Relaxed surfaces of Ti9O2N4 (P-3c1)

Miller indices refer to the conventional cell with roughly a = 5.2 Å, c = 14.5 Å. A slab's termination, or an adsorbate's site, needn't be the most stable one. Unless it was free, the lattice is the bulk crystal's, which may come from another functional.

A (01-13) slab (32 N, 16 O and 72 Ti atoms), relaxed in r2SCAN:
120
Lattice="5.1696 0 0 -2.5848 19.7002 0 0 0 27.6998" pbc="T T F"
O -0.164 1.854 7.414
Ti 4.351 3.628 7.737
Ti 1.568 10.111 7.744
Ti -0.746 17.146 7.738
N 0.267 18.809 7.761
N 0.127 5.41 7.911
Ti 3.465 0.977 8.159
N 2.55 2.886 8.202
Ti 0.81 7.318 8.303
N -0.058 9.242 8.32
Ti -1.604 14.03 8.251
Ti 1.753 4.674 8.769
O 2.59 6.6 8.848
Ti -0.796 11.162 8.817
Ti 1.716 17.885 8.795
O -0.019 13.113 8.9
Ti 0.88 1.933 9.166
Ti 3.39 8.468 9.211
Ti 0.799 15.045 9.255
N 2.569 10.406 9.376
N 0.032 16.898 9.559
Ti 4.306 5.694 9.714
Ti 1.748 12.284 9.72
Ti -0.813 18.846 9.777
N 2.573 14.242 9.904
N 2.569 1.008 10.039
Ti 3.454 2.91 10.249
Ti 0.922 9.469 10.322
Ti -1.713 16.058 10.295
O 2.614 18.033 10.59
O 2.586 4.79 10.664
Ti 1.688 6.712 10.839
Ti 4.329 0.227 10.871
Ti -0.938 13.296 10.865
N 0.008 2.127 11.033
N 2.602 8.535 11.185
Ti 3.414 10.492 11.326
Ti 0.82 3.968 11.438
Ti 0.893 17.102 11.416
N -0.016 5.902 11.6
N 2.555 12.338 11.7
Ti 1.677 1.164 11.903
Ti -0.851 7.734 11.944
Ti 1.72 14.257 11.868
O -0.017 9.67 12.158
O 2.598 16.136 12.263
Ti 3.493 4.942 12.512
Ti 0.832 11.562 12.498
Ti -1.719 18.089 12.499
N -0.006 13.481 12.686
N 0.005 0.221 12.83
Ti 4.335 2.162 12.993
Ti 1.709 8.735 13.028
Ti -0.825 15.326 13.076
N 0.004 17.28 13.25
N 0.002 4.001 13.369
Ti 3.486 12.534 13.545
Ti 0.839 5.924 13.562
Ti 0.862 19.112 13.586
O 2.585 1.35 13.795
O 0 7.807 13.905
Ti 1.746 3.233 14.137
Ti -0.862 9.745 14.114
Ti 1.684 16.324 14.155
N 2.583 5.156 14.331
N -0.004 11.578 14.45
Ti 0.825 13.531 14.624
Ti 0.876 0.422 14.672
Ti 3.419 6.994 14.707
N 2.58 8.936 14.87
N 0.006 15.377 15.014
Ti 4.262 4.215 15.187
Ti 1.719 10.768 15.201
Ti -0.832 17.295 15.202
O 2.571 12.721 15.437
O 0.017 19.188 15.541
Ti 3.436 1.423 15.756
Ti 0.908 7.993 15.797
Ti -1.72 14.6 15.832
N 2.614 16.519 16
N 2.601 3.255 16.1
Ti 1.765 5.189 16.262
Ti -0.893 11.755 16.283
Ti 1.755 18.365 16.374
N -0.017 0.622 16.515
N 2.577 7.03 16.667
Ti 3.426 8.93 16.829
Ti 0.938 15.561 16.834
Ti 0.897 2.445 16.861
O -0.002 4.367 17.036
O 2.555 10.825 17.11
Ti 1.713 12.8 17.405
Ti -0.922 19.389 17.378
Ti 4.3 6.246 17.45
N 0.015 8.149 17.661
N 2.597 14.615 17.795
Ti 0.813 10.011 17.923
Ti 3.449 3.463 17.986
Ti -1.748 16.573 17.979
N -0.032 11.96 18.141
N 2.6 18.451 18.324
Ti -0.799 13.812 18.444
Ti 4.365 0.689 18.489
Ti 1.705 7.224 18.534
O 0.019 15.744 18.8
O -0.005 2.557 18.851
Ti 0.832 4.483 18.93
Ti 3.453 10.972 18.905
Ti 0.796 17.695 18.882
Ti 1.775 1.839 19.397
Ti 1.604 14.827 19.449
N 0.058 19.615 19.38
N 0.035 6.271 19.498
Ti -0.88 8.18 19.54
N 2.458 3.747 19.789
N -0.267 10.048 19.939
Ti 3.403 5.529 19.963
Ti 0.746 11.711 19.962
Ti -1.568 18.746 19.956
O 2.749 7.303 20.286

A (11-26) slab (48 N, 24 O and 108 Ti atoms), relaxed in r2SCAN:
180
Lattice="8.9541 0 0 0 21.1715 0 0 0 26.3628" pbc="T T F"
Ti 0.071 7.826 7.568
N 5.971 4.274 8.49
N 2.996 18.411 8.536
N 7.358 7.811 8.551
Ti 7.654 9.921 8.615
O 8.947 11.491 8.574
Ti 4.576 2.797 8.666
Ti 7.491 2.852 8.681
Ti 1.496 3.078 8.709
O 0.024 4.42 8.701
N 1.614 8.019 8.724
Ti 1.51 10.121 8.663
N 1.471 14.895 8.749
Ti 1.561 16.883 8.674
Ti 4.522 17.082 8.701
Ti 7.44 17.232 8.694
N 5.97 18.602 8.731
O 4.477 0.76 8.793
N 2.904 11.694 8.792
N 7.482 0.901 8.896
O 4.463 15.064 8.889
Ti 7.413 5.765 9.044
Ti 1.444 12.985 9.088
Ti 4.348 13.03 9.104
Ti 4.408 19.898 9.089
Ti 4.544 5.644 9.174
Ti 1.386 5.962 9.168
Ti 7.452 12.773 9.241
Ti 1.598 19.743 9.216
Ti 7.336 20.08 9.213
Ti 5.976 8.063 10.1
Ti 0.041 0.996 10.227
Ti 2.982 0.987 10.18
Ti 3.019 8.067 10.226
Ti 8.902 8.078 10.237
Ti 0.016 15.204 10.221
Ti 5.96 0.978 10.265
Ti 2.953 15.144 10.282
Ti 5.977 15.118 10.277
N 3.003 5.962 10.409
O 4.485 9.485 10.396
N 5.94 13.007 10.41
N 1.505 2.394 10.516
N 5.971 6.029 10.532
N 7.444 16.549 10.517
O 0.013 20.082 10.45
N 7.441 9.552 10.561
O 8.939 13.119 10.574
N 2.996 20.131 10.601
O 4.462 2.496 10.655
Ti 3.017 11.008 10.741
N 1.487 16.647 10.671
Ti 6.032 3.919 10.807
Ti 2.929 3.955 10.831
Ti 5.947 10.948 10.776
Ti 0.04 10.979 10.812
Ti 3.018 18.02 10.833
Ti 0.037 3.905 10.87
Ti 6.012 18.042 10.892
Ti 8.908 18.045 10.864
Ti 4.453 6.226 11.94
Ti 7.437 6.145 11.992
Ti 1.55 6.227 11.956
Ti 1.481 13.24 12.048
Ti 4.51 13.284 11.951
Ti 7.396 13.272 12.006
Ti 1.484 20.291 12.034
Ti 4.465 20.3 12.035
Ti 7.474 20.323 12.013
N 7.465 4.062 12.224
O 8.95 7.599 12.22
N 1.521 11.134 12.189
N 5.969 0.514 12.263
N 2.989 7.73 12.329
O 4.476 11.213 12.316
N 2.984 14.64 12.255
O 4.476 18.189 12.283
O 8.953 0.631 12.365
N 1.501 4.2 12.369
N 5.959 14.766 12.368
N 7.459 18.31 12.416
Ti 4.505 9.102 12.534
Ti 7.477 9.107 12.548
Ti 7.421 2.033 12.635
Ti 1.497 2.079 12.56
Ti 1.486 9.118 12.55
Ti 1.547 16.146 12.626
Ti 4.437 16.121 12.638
Ti 7.448 16.191 12.566
Ti 4.52 2.027 12.653
Ti 6.01 4.334 13.728
Ti 8.911 4.34 13.71
Ti 0.04 11.417 13.724
Ti 2.93 11.393 13.737
Ti 2.98 4.288 13.803
Ti 5.984 11.348 13.797
Ti 2.991 18.42 13.812
Ti 5.955 18.431 13.815
Ti 8.926 18.436 13.829
N 5.972 9.228 13.947
N 2.976 2.167 13.994
O 4.478 5.736 13.998
N 7.472 12.772 13.995
O 0.001 16.326 14.046
N 1.488 19.808 14.033
N 5.966 2.305 14.139
N 7.462 5.853 14.1
O 0.001 9.35 14.08
N 1.493 12.898 14.108
O 4.481 19.939 14.143
N 2.956 16.404 14.174
Ti 0.012 7.239 14.328
Ti 2.993 7.247 14.329
Ti 5.957 7.216 14.349
Ti 2.996 14.298 14.315
Ti 0.024 0.141 14.423
Ti 2.927 0.14 14.407
Ti 5.994 0.222 14.371
Ti 6.035 14.266 14.357
Ti 8.921 14.255 14.412
Ti 1.549 2.412 15.531
Ti 4.44 2.462 15.493
Ti 1.459 9.518 15.53
Ti 4.523 9.493 15.498
Ti 7.419 9.496 15.471
Ti 7.4 2.448 15.556
Ti 1.46 16.531 15.622
Ti 4.437 16.559 15.551
Ti 7.485 16.59 15.587
O 0.015 3.871 15.708
N 2.99 10.891 15.692
N 7.46 0.338 15.831
N 2.972 3.973 15.846
N 1.481 7.408 15.762
N 5.987 10.99 15.846
O 4.492 14.419 15.789
N 5.99 17.987 15.802
O 4.464 7.456 15.912
N 1.474 0.405 15.954
N 7.491 14.532 15.953
O 8.946 18.053 15.967
Ti 4.436 5.371 16.136
Ti 7.471 5.389 16.098
Ti 4.461 12.334 16.142
Ti 1.524 12.395 16.081
Ti 7.454 12.421 16.086
Ti 1.458 19.471 16.137
Ti 4.529 19.461 16.126
Ti 1.495 5.38 16.182
Ti 7.455 19.475 16.262
Ti 2.879 7.796 17.147
Ti 5.979 14.765 17.122
Ti 3.091 0.405 17.194
Ti 8.887 0.723 17.189
Ti 6.095 7.459 17.15
Ti 6.018 0.602 17.318
Ti 0.069 7.64 17.274
Ti 0.129 14.509 17.258
Ti 3.033 14.553 17.275
N 5.949 5.466 17.467
O 0.014 12.474 17.473
O 0 5.607 17.569
N 7.461 8.937 17.632
N 3.006 12.643 17.614
N 1.573 15.845 17.571
N 2.863 19.519 17.638
O 4.453 1.947 17.662
Ti 2.981 3.288 17.653
Ti 5.94 3.515 17.682
Ti 8.855 3.57 17.697
Ti 5.991 10.307 17.668
Ti 8.909 10.457 17.662
Ti 2.916 10.656 17.688
Ti 2.967 17.418 17.7
Ti 5.778 17.617 17.748
N 1.481 9.127 17.827
O 4.484 16.048 17.789
N 6.073 19.727 17.812
N 7.46 2.093 17.873
Ti 4.406 19.712 18.795

A (10-13) slab (32 N, 16 O and 72 Ti atoms), relaxed in r2SCAN:
120
Lattice="5.1696 0 0 2.5848 19.7002 0 0 0 27.6998" pbc="T T F"
O 5.39 8.758 7.413
Ti 6.033 7.022 7.704
Ti 3.42 0.148 7.803
Ti 3.512 13.377 7.77
N 4.98 18.1 7.764
N 2.402 11.728 7.941
N 5.192 1.063 8.18
Ti 1.556 9.912 8.219
Ti 4.229 2.908 8.3
N 5.189 14.444 8.316
Ti 4.318 16.289 8.256
O 2.555 3.848 8.807
Ti 3.438 5.706 8.793
Ti 6.026 12.629 8.803
Ti 3.436 18.966 8.756
O 2.589 17.089 8.944
Ti 1.665 1.992 9.133
Ti 4.349 8.583 9.236
Ti 6.897 15.233 9.197
N 5.126 6.636 9.354
N 2.562 0.213 9.584
Ti 0.857 4.776 9.699
Ti 3.421 11.424 9.747
Ti 5.986 17.946 9.716
N 2.625 9.481 9.857
N 5.172 2.941 10.068
Ti 1.696 7.635 10.236
Ti 4.317 1.027 10.306
Ti 4.267 14.181 10.311
O 2.571 5.732 10.617
O 5.151 12.234 10.584
Ti 6.081 10.377 10.816
Ti 3.408 3.764 10.865
Ti 3.441 16.934 10.924
N 5.171 8.546 11.136
N 2.574 15.006 11.053
Ti 4.361 6.61 11.354
Ti 6.867 13.198 11.384
Ti 4.363 19.691 11.43
N 5.181 17.776 11.614
N 2.575 11.349 11.72
Ti 3.414 9.398 11.844
Ti 0.823 2.814 11.936
Ti 6.092 15.971 11.942
O 5.19 0.867 12.178
O 5.167 14.124 12.253
Ti 1.748 5.551 12.527
Ti 4.291 12.166 12.479
Ti 6.846 18.711 12.492
N 2.566 3.613 12.713
N 2.59 16.903 12.83
Ti 3.454 1.809 13.048
Ti 5.994 8.336 13.016
Ti 3.414 14.969 13.021
N 5.175 6.402 13.229
N 5.167 19.681 13.389
Ti 4.338 17.727 13.541
Ti 4.249 4.59 13.59
Ti 1.737 11.137 13.573
O 2.593 9.195 13.766
O 5.161 2.735 13.934
Ti 0.848 0.793 14.127
Ti 3.505 7.34 14.11
Ti 6.002 13.903 14.159
N 5.173 11.949 14.311
N 2.579 5.527 14.471
Ti 1.76 3.594 14.684
Ti 4.3 10.121 14.652
Ti 6.925 16.661 14.679
N 2.579 14.727 14.87
N 5.188 8.317 14.987
Ti 0.837 6.379 15.173
Ti 3.494 12.919 15.208
Ti 6.049 19.464 15.221
O 5.173 17.506 15.447
O 2.565 11.063 15.521
Ti 1.761 9.116 15.764
Ti 4.247 15.659 15.757
Ti 4.341 2.531 15.856
N 5.18 0.581 15.98
N 5.158 13.854 16.086
Ti 3.394 5.32 16.346
Ti 5.976 11.939 16.27
Ti 3.472 18.432 16.315
N 2.583 3.384 16.564
N 2.596 16.624 16.647
Ti 4.347 8.166 16.835
Ti 6.899 14.696 16.776
Ti 1.673 1.553 16.884
O 5.183 6.198 17.083
O 5.188 19.396 17.116
Ti 3.438 10.903 17.394
Ti 6.072 17.449 17.389
Ti 0.889 4.295 17.464
N 2.583 8.989 17.632
N 5.13 2.448 17.843
Ti 4.334 0.506 17.953
Ti 1.727 7.153 18.001
Ti 4.353 13.684 17.984
N 5.192 11.716 18.116
N 2.628 5.294 18.345
Ti 3.405 3.346 18.464
Ti 3.442 16.396 18.502
Ti 6.09 9.938 18.567
O 2.581 14.541 18.756
Ti 4.317 6.224 18.906
O 5.199 8.082 18.893
Ti 1.734 12.664 18.944
Ti 4.314 19.001 18.897
Ti 3.526 9.021 19.4
Ti 6.022 15.341 19.444
N 5.15 17.186 19.383
Ti 1.029 2.018 19.481
N 2.562 10.867 19.52
N 0.183 0.202 19.759
Ti 4.334 11.781 19.897
N 5.359 13.53 19.936
Ti 6.828 18.253 19.93
Ti 1.721 4.908 19.996
O 2.364 3.172 20.287

A (11-21) slab (40 N, 20 O and 90 Ti atoms), relaxed in r2SCAN with the first 58 atoms held:
150
Lattice="8.9541 0 0 4.477 14.6419 0 0 0 27.949" pbc="T T F"
Ti 7.45 6.599 11.586
Ti 4.437 6.583 11.674
Ti 10.498 6.587 11.654
N 5.969 2.805 11.834
O 8.954 2.976 11.865
Ti 6.021 13.837 12.046
Ti 8.914 13.841 12.026
Ti 11.927 13.825 12.114
N 2.985 5.176 12.26
N 5.969 5.359 12.293
Ti 10.458 11.352 12.438
Ti 4.517 11.336 12.526
Ti 7.41 11.34 12.507
O 8.954 7.559 12.687
N 2.985 7.731 12.718
Ti 7.41 3.948 12.898
Ti 4.517 3.952 12.879
Ti 1.504 3.936 12.966
N 5.969 9.897 13.106
O 8.954 10.069 13.137
Ti 2.993 1.416 13.341
Ti 5.961 1.416 13.341
Ti 8.954 1.419 13.326
N 11.939 12.269 13.532
N 5.969 12.452 13.565
Ti 4.477 8.66 13.77
Ti 7.47 8.663 13.755
Ti 10.438 8.663 13.755
O 4.477 0.01 13.959
N 7.462 0.182 13.99
Ti 2.973 6.143 14.13
Ti 6.021 6.13 14.198
Ti 8.914 6.127 14.218
N 1.492 2.348 14.379
O 4.477 2.52 14.409
Ti 4.437 13.385 14.57
Ti 10.498 13.381 14.59
Ti 7.45 13.369 14.658
N 7.462 4.72 14.804
N 10.446 4.903 14.837
Ti 5.981 10.896 14.983
Ti 8.994 10.88 15.07
Ti 11.887 10.883 15.051
O 4.477 7.103 15.231
N 7.462 7.274 15.262
Ti 2.933 3.492 15.442
Ti 8.994 3.496 15.423
Ti 5.981 3.48 15.511
N 10.446 9.441 15.651
O 4.477 9.613 15.682
Ti 1.484 0.96 15.885
Ti 4.477 0.962 15.871
Ti 7.47 0.96 15.885
N 7.462 11.812 16.076
N 10.446 11.996 16.109
Ti 2.993 8.206 16.3
Ti 5.961 8.206 16.3
Ti 8.954 8.204 16.314
Ti 7.325 12.105 7.628
Ti 4.574 12.22 7.647
Ti 10.384 12.234 7.612
N 5.947 10.71 7.874
O 8.899 10.87 7.902
N 2.924 8.607 7.954
N 11.942 13.146 8.348
Ti 8.962 2.282 8.445
N 5.979 13.386 8.378
Ti 5.917 2.232 8.518
Ti 3.024 2.313 8.534
Ti 10.428 9.651 8.607
Ti 4.506 9.521 8.664
Ti 7.448 9.561 8.695
O 4.456 0.895 8.79
N 7.444 1.094 8.839
N 1.507 3.28 9.249
Ti 8.88 7.005 9.25
Ti 2.951 7.15 9.17
O 4.487 3.479 9.254
Ti 6.069 7.068 9.275
Ti 4.43 14.328 9.411
Ti 10.508 14.263 9.439
N 7.449 5.596 9.54
Ti 7.446 14.25 9.584
N 10.453 5.876 9.666
Ti 11.886 11.758 9.94
Ti 5.998 11.743 9.956
Ti 9.011 11.771 9.969
O 4.489 8.025 10.146
N 7.452 8.179 10.19
Ti 2.922 4.449 10.306
Ti 9.001 4.417 10.253
Ti 5.971 4.418 10.434
N 10.443 10.323 10.547
O 4.453 10.491 10.586
Ti 1.475 1.851 10.808
Ti 4.471 1.863 10.824
Ti 7.468 1.881 10.808
N 7.473 12.721 10.978
N 10.453 12.912 11.01
Ti 2.987 9.112 11.248
Ti 5.946 9.115 11.234
Ti 8.965 9.096 11.209
O 8.948 0.448 11.398
N 2.973 0.624 11.446
O 4.492 14.215 16.512
N 7.464 14.387 16.547
Ti 7.44 5.703 16.674
Ti 10.507 5.683 16.72
Ti 4.452 5.69 16.767
N 5.964 1.892 16.93
O 8.93 2.063 16.966
Ti 6.031 12.945 17.131
Ti 8.907 12.921 17.125
Ti 11.923 12.943 17.128
N 3.001 4.288 17.347
N 5.981 4.474 17.392
Ti 10.469 10.427 17.507
Ti 4.52 10.381 17.675
Ti 7.389 10.427 17.666
O 8.966 6.645 17.763
N 2.992 6.814 17.804
Ti 7.389 3.05 17.987
Ti 1.496 3.065 17.986
Ti 4.515 3.076 17.997
N 5.942 8.933 18.26
O 8.979 9.158 18.339
Ti 8.946 0.538 18.415
Ti 3.004 0.491 18.471
Ti 5.929 0.535 18.472
Ti 10.434 7.74 18.636
Ti 7.458 7.768 18.631
N 11.933 11.303 18.702
N 5.943 11.535 18.722
Ti 4.539 7.594 18.839
O 8.973 13.729 19.133
Ti 2.978 5.281 19.239
N 11.953 13.964 19.166
Ti 5.957 5.197 19.326
Ti 8.958 5.216 19.257
Ti 4.371 12.483 19.449
Ti 7.448 12.508 19.463
Ti 10.597 12.583 19.453
N 1.45 1.409 19.558
O 4.472 1.639 19.616
N 7.497 3.973 19.996
N 1.507 4.086 20.044
O 4.489 6.206 20.154
Ti 2.831 2.588 20.283
Ti 6.049 2.648 20.318
Ti 9.035 2.721 20.335

A (11-20) slab (32 N, 16 O and 72 Ti atoms), relaxed in r2SCAN:
120
Lattice="8.9541 0 0 0 14.412 0 0 0 24.2831" pbc="T T F"
Ti 4.477 3.603 7.594
Ti 4.365 8.37 7.646
Ti 7.453 8.399 7.63
Ti 1.501 13.219 7.63
Ti 4.589 13.248 7.646
Ti 1.449 3.565 7.682
Ti 7.506 3.641 7.682
Ti 1.641 8.46 7.66
Ti 7.313 13.158 7.66
N 5.973 0.131 8.177
O 8.935 2.288 8.187
N 2.967 2.497 8.207
N 5.987 4.709 8.207
O 0.019 4.918 8.187
N 2.981 7.075 8.177
N 5.943 7.33 8.191
O 0.029 9.525 8.191
N 3 9.777 8.187
N 5.954 11.841 8.187
O 8.926 12.093 8.191
N 3.011 14.288 8.191
Ti 1.553 1.148 9.038
Ti 4.426 1.218 9.023
Ti 4.528 5.988 9.023
Ti 7.401 6.058 9.038
Ti 1.463 10.841 9.089
Ti 7.491 10.777 9.089
Ti 7.444 1.183 9.208
Ti 1.51 6.023 9.208
Ti 4.477 10.809 9.166
Ti 0 3.603 10.013
Ti 3.001 3.623 9.999
Ti 5.953 3.583 9.999
Ti 2.969 8.412 10.016
Ti 6.029 8.414 10.016
Ti 8.9 8.386 10.021
Ti 0.054 13.232 10.021
Ti 2.925 13.204 10.016
Ti 5.985 13.206 10.016
N 1.494 0.107 10.847
O 4.47 2.315 10.845
O 4.484 4.891 10.845
N 7.46 7.099 10.847
N 1.486 7.293 10.849
N 7.468 14.325 10.849
N 7.449 2.492 10.85
N 1.505 4.714 10.85
O 4.493 9.546 10.858
N 7.461 9.717 10.863
N 1.493 11.901 10.863
O 4.461 12.072 10.858
Ti 2.97 1.184 11.737
Ti 6.004 1.179 11.699
Ti 8.923 1.194 11.67
Ti 0.031 6.012 11.67
Ti 2.95 6.027 11.699
Ti 5.984 6.022 11.737
Ti 0 10.809 11.704
Ti 2.986 10.798 11.719
Ti 5.968 10.82 11.719
Ti 7.447 8.39 12.546
Ti 1.507 13.228 12.546
Ti 1.491 3.614 12.564
Ti 4.477 3.603 12.579
Ti 7.463 3.592 12.564
Ti 1.527 8.385 12.584
Ti 4.446 8.4 12.613
Ti 4.508 13.218 12.613
Ti 7.427 13.233 12.584
N 5.963 0.087 13.434
O 0.016 2.34 13.425
N 2.984 2.511 13.42
N 5.97 4.695 13.42
O 8.938 4.866 13.425
N 2.991 7.119 13.434
N 5.971 7.313 13.437
O 8.947 9.521 13.438
N 2.972 9.698 13.433
N 5.982 11.92 13.433
O 0.007 12.097 13.438
N 2.983 14.305 13.437
Ti 1.552 1.208 14.267
Ti 4.423 1.18 14.262
Ti 7.446 1.206 14.267
Ti 1.508 6 14.267
Ti 4.531 6.026 14.262
Ti 7.402 5.998 14.267
Ti 1.476 10.789 14.285
Ti 4.477 10.809 14.27
Ti 7.479 10.829 14.285
Ti 0 3.603 15.117
Ti 2.967 8.389 15.076
Ti 5.987 13.229 15.076
Ti 3.014 3.571 15.194
Ti 5.94 3.635 15.194
Ti 6.03 8.354 15.245
Ti 2.924 13.264 15.245
Ti 8.903 8.424 15.26
Ti 0.051 13.194 15.26
N 1.466 0.124 16.092
O 4.506 2.319 16.093
N 7.477 2.571 16.096
N 1.477 4.635 16.096
O 4.448 4.887 16.093
N 7.488 7.082 16.092
N 1.496 7.337 16.106
O 4.458 9.494 16.097
N 7.444 9.703 16.076
N 1.51 11.915 16.076
O 4.496 12.124 16.097
N 7.458 14.281 16.106
Ti 8.842 1.164 16.637
Ti 6.118 1.254 16.623
Ti 0.112 6.042 16.637
Ti 2.836 5.952 16.623
Ti 3.029 10.847 16.601
Ti 5.926 10.771 16.601
Ti 2.976 1.193 16.653
Ti 5.978 6.013 16.653
Ti 0 10.809 16.689
